Relaxed surfaces of Hf3Cu4Sn4 (P-43m)

Miller indices refer to the conventional cell with roughly a = 6.1 Å. A slab's termination, or an adsorbate's site, needn't be the most stable one. Unless it was free, the lattice is the bulk crystal's, which may come from another functional.

A (100) slab (8 Cu, 6 Hf and 8 Sn atoms), relaxed in r2SCAN with the first 9 atoms held:
22
Lattice="6.116 0 0 0 6.116 0 0 0 27.2319" pbc="T T F"
Sn 0 0 12.084
Hf 3.058 0 12.084
Hf 0 3.058 12.084
Sn 3.058 3.058 12.084
Cu 4.59 1.526 13.616
Cu 1.526 4.59 13.616
Sn 3.058 0 15.142
Sn 0 3.058 15.142
Hf 3.058 3.058 15.142
Sn 3.195 0.09 8.873
Sn 6.026 2.921 8.873
Hf 2.947 3.169 9.062
Cu 1.043 5.073 9.896
Cu 1.523 1.48 10.501
Cu 4.636 4.593 10.501
Cu 1.521 1.521 16.648
Cu 4.595 4.595 16.648
Hf 0.092 3.155 18.115
Hf 2.961 6.024 18.115
Sn 0.016 6.1 18.258
Sn 3.032 3.084 18.371
Cu 4.601 1.514 19.507

A (100) slab (8 Cu, 6 Hf and 8 Sn atoms), relaxed in r2SCAN with the first 11 atoms held:
22
Lattice="6.116 0 0 0 6.116 0 0 0 25.6998" pbc="T T F"
Cu 1.526 1.526 10.552
Cu 4.59 4.59 10.552
Sn 0 0 12.084
Hf 3.058 0 12.084
Hf 0 3.058 12.084
Sn 3.058 3.058 12.084
Cu 4.59 1.526 13.616
Cu 1.526 4.59 13.616
Sn 3.058 0 15.142
Sn 0 3.058 15.142
Hf 3.058 3.058 15.142
Cu 4.688 1.428 7.791
Cu 1.428 4.688 7.791
Sn 3.058 0 9
Sn 0 3.058 9
Hf 3.058 3.058 9.054
Cu 1.516 1.516 16.647
Cu 4.6 4.6 16.647
Hf 3.058 0 18.13
Hf 0 3.058 18.13
Sn 0 0 18.289
Sn 3.058 3.058 18.341

A (221) slab (20 Cu, 15 Hf and 20 Sn atoms), relaxed in r2SCAN with the first 19 atoms held:
55
Lattice="8.6493 0 0 4.3246 12.9739 0 0 0 25.1933" pbc="T T F"
Cu 4.325 5.044 11.062
Cu 8.649 5.041 11.071
Sn 0 0 11.577
Sn 4.325 0 11.577
Hf 2.162 6.487 11.577
Hf 6.487 6.487 11.577
Cu 2.158 1.444 12.088
Cu 6.491 1.444 12.088
Hf 4.325 2.883 12.597
Sn 6.487 9.37 12.597
Sn 10.812 9.37 12.597
Cu 4.325 10.81 13.101
Cu 8.649 10.807 13.109
Sn 4.325 5.766 13.616
Sn 8.649 5.766 13.616
Hf 6.487 12.253 13.616
Hf 10.812 12.253 13.616
Cu 6.491 7.211 14.127
Cu 10.807 7.211 14.127
Sn 8.649 1.643 7.385
Sn 4.325 1.699 7.84
Cu 2.136 2.917 8.019
Cu 6.513 2.917 8.019
Hf 8.649 4.353 8.65
Cu 4.325 12.355 8.804
Sn 6.365 10.874 8.87
Sn 10.934 10.874 8.87
Cu 8.649 12.293 9.066
Sn 8.649 7.17 9.333
Hf 2.102 0.791 9.516
Hf 6.547 0.791 9.516
Sn 4.325 7.411 9.835
Cu 6.544 8.59 9.977
Cu 10.754 8.59 9.977
Hf 8.649 10.04 10.511
Sn 2.172 3.63 10.577
Sn 6.477 3.63 10.577
Sn 2.155 2.169 14.629
Sn 6.494 2.169 14.629
Hf 4.325 8.618 14.576
Cu 4.325 3.625 15.159
Cu 8.649 3.647 15.236
Hf 2.124 5.013 15.58
Hf 6.525 5.013 15.58
Cu 8.649 7.74 15.58
Hf 6.967 9.868 15.597
Hf 10.332 9.868 15.597
Sn 4.325 11.472 15.859
Sn 8.649 12.137 15.869
Cu 2.015 0.013 16.116
Cu 6.634 0.013 16.116
Hf 8.649 1.56 16.561
Sn 6.3 7.449 17.004
Sn 10.998 7.449 17.004
Cu 4.325 9.16 17.036

A (110) slab (12 Cu, 9 Hf and 12 Sn atoms), relaxed in r2SCAN:
33
Lattice="6.116 0 0 0 8.6493 0 0 0 27.9739" pbc="T T F"
Sn 5.887 6.493 7.348
Hf 2.728 6.418 7.932
Sn 3.153 0.034 9.581
Sn 3.177 4.176 9.603
Cu 0.845 5.447 9.596
Cu 4.694 2.071 9.694
Cu 4.652 6.413 9.746
Hf 0.192 8.405 9.667
Sn 0.116 2.096 11.788
Hf 3.161 2.08 11.811
Cu 1.579 4.271 11.777
Hf 3.071 6.44 11.81
Cu 1.61 8.605 11.873
Sn 0.038 6.496 11.96
Cu 4.704 2.075 13.987
Hf 0.092 4.243 13.987
Sn 3.119 4.238 13.987
Cu 4.588 6.376 13.987
Sn 3.169 8.586 13.987
Sn 0.038 6.496 16.014
Cu 1.61 8.605 16.101
Sn 0.116 2.096 16.185
Hf 3.161 2.08 16.163
Cu 1.579 4.271 16.197
Hf 3.071 6.44 16.163
Cu 4.652 6.413 18.228
Cu 4.694 2.071 18.28
Hf 0.192 8.405 18.307
Sn 3.153 0.034 18.393
Sn 3.177 4.176 18.371
Cu 0.845 5.447 18.378
Hf 2.728 6.418 20.042
Sn 5.887 6.493 20.626
